Trigonal CsYSe2 from first principles

CsYSe2 was built from CsLaSe2 (R-3m; itself a constructed crystal) by replacing La by Y.

The geometry is from r2SCAN (VASP, 450 eV cutoff) under symmetry constraints. Single-point runs followed with the hybrid HSE06 (VASP). Values from PBEsol (VASP) follow a separate relaxation.

Computing times, on virtual CPUs of a shared Intel Xeon server
Method | k-points | One run
r2SCAN (VASP) | 8×8×8 | 2.5 min on 1 CPU
PBEsol (VASP) | 8×8×8 | 56 s on 1 CPU
LAK (VASP) | 8×8×8 | 4.2 min on 1 CPU
r2SCAN-L (VASP) | 8×8×8 | 70 s on 2 CPUs
HSE06 (VASP) | 4×4×4 | 5.1 min on 2 CPUs
HSE03 (VASP) | 4×4×4 | 5.2 min on 2 CPUs
One run is the wall time to compute the 4-atom cell from scratch, at fixed geometry with those k-points, plus any analysis of its bands, orbitals and charges, which differs between methods.

For the thermal conductivity, force constants were fitted to randomly displaced supercells, with k-meshes of their own, for the phonons' Boltzmann equation with three-phonon, four-phonon and isotope scattering. The crystal is perfect, ordered and at its 0 K volume, and conduction and scattering by electrons are left out. With r2SCAN or PBEsol, half of about 90 measured crystals came within a fifth and nine in ten within a factor of 2, not counting the softest and most anharmonic, for which no value is given. Where no program gave Born charges under r2SCAN, PBEsol's were used, which in eleven tests changed a value by up to 4%. A learned potential lacks long-range dipole forces, and is typically 10 to 25% from DFT.

Property | r2SCAN | HSE06 | PBEsol
Band gap (eV) | 2.23 | 2.71 | 1.65
Formation energy (eV/atom) | −2.036 | n/a | −1.755
Volume per atom (Å³) | 32.64 | n/a | 31.30
Mean lattice thermal conductivity at 300 K (W/(m K)) | 2.76 | n/a | 2.49

In r2SCAN the gap is indirect; the valence edge is mainly Se p; the conduction edge is mainly Y d.

At 0 K, r2SCAN finds no imaginary vibration at the zone centre.

data_CsYSe2
_symmetry_space_group_name_H-M 'R-3m'
_symmetry_Int_Tables_number 166
_cell_length_a 4.246
_cell_length_b 4.246
_cell_length_c 25.091
_cell_angle_alpha 90
_cell_angle_beta 90
_cell_angle_gamma 120
loop_
_atom_site_label
_atom_site_fract_x
_atom_site_fract_y
_atom_site_fract_z
Se1 0 0 0.2284
Cs1 0 0 0
Y1 0 0 0.5